Relaxed crystal structures

RbAgF4 (I4/mcm), relaxed in r2SCAN+rVV10:
{"group": "I4/mcm", "cell": {"a": 5.843, "c": 12.309}, "sites": [["Rb", "4a", 0, 0, 0.25], ["Ag", "4d", 0, 0.5, 0], ["F", "16l", 0.1669, 0.6669, 0.1084]]}

LiAgF4 (C2/c), relaxed in r2SCAN+rVV10:
{"group": "C2/c", "cell": {"a": 10.771, "b": 5.785, "c": 4.845, "beta": 112.48}, "sites": [["Li", "4e", 0, 0.8281, 0.25], ["Ag", "4d", 0.25, 0.25, 0.5], ["F", "8f", 0.8712, 0.3712, 0.8287], ["F", "8f", 0.8915, 0.1024, 0.3278]]}
